Relaxed surfaces of ScMo2C2H (Imm2)

Miller indices refer to the conventional cell with roughly a = 3.1 Å, b = 4.2 Å, c = 9.9 Å. A slab's termination, or an adsorbate's site, needn't be the most stable one. Unless it was free, the lattice is the bulk crystal's, which may come from another functional.

A (103) slab (10 C, 5 H, 10 Mo and 5 Sc atoms), relaxed in r2SCAN with the first 6 atoms held:
30
Lattice="4.1815 0 0 -2.0908 6.9354 0 0 0 24.7543" pbc="T T F"
Mo 2.091 4.975 12.056
Sc 2.091 0.593 12.278
C 2.091 2.886 12.26
C 0 5.249 12.308
Mo 0 3.109 12.464
H 0 1.052 12.698
H 0 5.534 7.264
C 0 0.289 7.624
C 2.091 2.553 7.579
Mo 0 2.286 7.749
Sc 2.091 4.902 7.69
Mo 2.091 0.402 7.895
Mo 0 0.135 9.796
C 2.091 4.979 9.927
C 2.091 0.404 9.976
Sc 2.091 2.707 9.976
Mo 0 5.172 10.176
H 0 3.195 10.495
Mo 2.091 2.965 14.398
C 2.091 0.768 14.541
Sc 0 5.378 14.542
Mo 0 1.04 14.698
C 0 3.111 14.651
H 2.091 4.988 15.01
Mo 2.091 0.623 16.575
Mo 2.091 5.651 16.737
C 0 0.865 16.907
Sc 0 3.214 16.879
C 0 5.549 16.901
H 2.091 3.866 17.368

A (103) slab (20 C, 10 H, 20 Mo and 10 Sc atoms), relaxed in r2SCAN with the first 24 atoms held:
60
Lattice="7.2437 0 0 2.4138 8.0071 0 0 0 26.415" pbc="T T F"
Mo 1.35 3.96 11.414
Mo 2.557 7.964 11.414
C 5.387 0.56 11.618
Sc 3.192 1.221 11.636
C 6.594 4.563 11.618
Sc 4.399 5.225 11.636
C 1.01 1.879 11.665
C 2.216 5.883 11.665
Mo 6.204 2.497 11.822
Mo 7.411 6.501 11.822
H 4.235 3.091 12.056
H 5.442 7.094 12.056
Mo 5.367 0.566 13.717
Mo 6.573 4.569 13.717
C 3.366 1.169 13.921
Sc 1.171 1.831 13.939
C 4.573 5.172 13.921
Sc 2.378 5.834 13.939
C 6.233 2.488 13.968
C 7.44 6.492 13.968
Mo 4.183 3.106 14.125
Mo 5.39 7.11 14.125
H 2.214 3.7 14.359
H 3.421 7.703 14.359
H 5.01 2.875 8.53
H 6.802 2.288 8.632
C 3.046 1.235 9.247
Sc 5.364 0.804 9.341
C 1.462 3.939 9.262
Sc 6.397 4.386 9.342
C 4.24 5.305 9.266
H 7.541 6.474 9.343
C 2.711 7.902 9.288
Mo 3.454 3.319 9.356
Mo 4.621 7.344 9.386
Mo 1.051 1.907 9.55
Mo 2.207 5.848 9.565
Mo 3.43 1.155 16.067
Mo 4.662 5.141 16.098
C 1.331 1.778 16.183
Sc 6.342 2.428 16.206
C 2.554 5.785 16.203
Sc 7.574 6.479 16.204
C 4.174 3.104 16.295
Mo 2.177 3.717 16.339
C 5.398 7.114 16.296
Mo 3.412 7.7 16.348
H 6.586 4.565 16.604
H 5.369 0.565 16.712
Mo 1.201 1.804 18.211
Mo 2.432 5.838 18.238
Mo 7.26 4.36 18.319
Mo 6.028 0.372 18.425
Sc 4.191 2.953 18.524
C 2.007 3.759 18.542
Sc 5.52 7.225 18.529
C 6.496 2.439 18.565
C 7.715 6.384 18.563
C 3.237 7.764 18.568
H 4.411 0.851 19.214

A (001) slab (12 C, 6 H, 12 Mo and 6 Sc atoms), relaxed in r2SCAN with the first 16 atoms held:
36
Lattice="5.2194 0 0 1.4806 5.005 0 0 0 30.2401" pbc="T T F"
Sc 2.61 0 12.563
Sc 0.74 2.502 12.563
H 4.285 1.251 13.186
H 2.415 3.754 13.186
C 1.675 1.251 14.241
C 5.025 3.754 14.241
Mo 0 0 14.544
Mo 3.35 2.502 14.544
Mo 2.61 0 15.644
Mo 0.74 2.502 15.644
C 4.285 1.251 16.016
C 2.415 3.754 16.016
Sc 0 0 17.677
Sc 3.35 2.502 17.677
H 1.675 1.251 18.299
H 5.025 3.754 18.299
Sc 0 0 7.746
H 1.617 1.207 8.095
H 5.083 3.798 8.095
C 4.262 1.282 9.149
C 2.438 3.723 9.149
Mo 2.61 0 9.428
Mo 0.74 2.502 9.43
Mo 3.35 2.502 10.532
Mo 0 0 10.594
C 1.683 1.257 10.908
C 5.017 3.748 10.908
C 4.272 1.242 19.354
C 2.428 3.763 19.354
Mo 0.74 2.502 19.569
Mo 2.61 0 19.693
Mo 0 0 20.763
Mo 3.35 2.502 20.763
C 1.706 1.209 21.13
C 4.994 3.796 21.13
Sc 0.74 2.502 22.507

A (105) slab (14 C, 7 H, 14 Mo and 7 Sc atoms), relaxed in r2SCAN with the first 16 atoms held:
42
Lattice="4.1815 0 0 -2.0908 9.3343 0 0 0 26.3445" pbc="T T F"
H 0 4.44 11.393
C 2.091 6.325 11.421
Mo 0 6.491 11.674
Mo 2.091 8.4 11.738
C 0 8.604 12.05
Sc 2.091 1.486 12.583
H 0 1.827 13.104
C 2.091 3.712 13.132
Mo 0 3.878 13.385
Mo 2.091 5.787 13.45
C 0 5.991 13.761
Sc 0 8.207 14.295
C 2.091 1.099 14.843
H 2.091 8.548 14.815
Mo 0 1.265 15.096
Mo 2.091 3.174 15.161
H 2.091 0.872 7.209
Sc 0 0.405 7.576
C 0 2.476 8.008
Mo 2.091 2.51 8.326
H 0 6.303 8.463
C 2.091 4.544 8.598
Mo 0 4.403 8.683
Sc 2.091 6.689 9.195
C 2.091 8.938 9.645
Mo 0 9.147 10.014
Mo 0 1.705 10.079
C 2.091 1.905 10.328
Sc 2.091 4.118 10.924
C 0 3.33 15.464
Sc 0 5.547 15.947
H 2.091 5.072 16.248
C 0 7.801 16.542
Mo 2.091 0.575 16.847
Mo 2.091 8.038 16.83
C 0 0.727 17.265
Sc 0 2.911 17.687
Mo 2.091 5.196 18.083
C 0 5.096 18.25
H 2.091 3.333 18.382
Mo 0 7.049 18.472
C 2.091 7.172 18.78

A (011) slab (8 C, 4 H, 8 Mo and 4 Sc atoms), relaxed in r2SCAN with the first 10 atoms held:
24
Lattice="3.1236 0 0 1.5618 5.5243 0 0 0 29.377" pbc="T T F"
Mo 3.124 4.496 11.835
C 1.562 3.134 12.392
Sc 3.124 1.597 13.02
C 1.562 0.043 13.655
Mo 1.562 4.27 14.186
H 3.124 1.812 15.191
Mo 1.562 0.555 15.705
C 1.562 4.716 16.262
Sc 3.124 3.179 16.891
C 1.562 1.626 17.526
H 1.562 3.911 7.4
Mo 3.124 2.812 8.131
C 1.562 1.501 8.43
Sc 3.124 0.006 9.112
C 3.124 3.955 9.804
Mo 1.562 2.639 10.345
H 3.124 0.232 11.313
Mo 3.124 0.305 18.082
H 3.124 3.393 19.028
Mo 1.562 2.17 19.553
C 3.124 0.781 20.129
Sc 3.124 4.69 20.702
C 1.562 3.198 21.533
Mo 3.124 1.92 21.784

A (001) slab (12 C, 6 H, 12 Mo and 6 Sc atoms), relaxed in r2SCAN with the first 16 atoms held:
36
Lattice="4.1815 0 0 0 6.2473 0 0 0 30.8624" pbc="T T F"
Sc 2.091 1.562 12.563
Sc 2.091 4.685 12.563
H 0 1.562 13.186
H 0 4.685 13.186
C 2.091 0 14.241
C 2.091 3.124 14.241
Mo 0 0 14.544
Mo 0 3.124 14.544
Mo 2.091 1.562 15.644
Mo 2.091 4.685 15.644
C 0 1.562 16.016
C 0 4.685 16.016
Sc 0 0 17.677
Sc 0 3.124 17.677
H 2.091 0 18.299
H 2.091 3.124 18.299
Sc 0 0 7.721
H 2.091 6.243 7.985
C 0 1.595 9.116
C 0 4.652 9.118
Mo 2.091 1.521 9.472
Mo 2.091 4.726 9.473
Mo 0 3.123 10.494
Mo 0 0 10.624
C 2.091 0.001 10.907
C 2.091 3.122 10.879
C 0 4.685 19.335
C 0 1.562 19.372
Mo 2.091 4.684 19.524
Mo 2.091 1.562 19.727
Mo 0 3.178 20.765
Mo 0 6.192 20.765
C 2.091 0.042 21.129
C 2.091 3.081 21.129
H 0 4.685 22.209
Sc 2.091 4.685 22.485
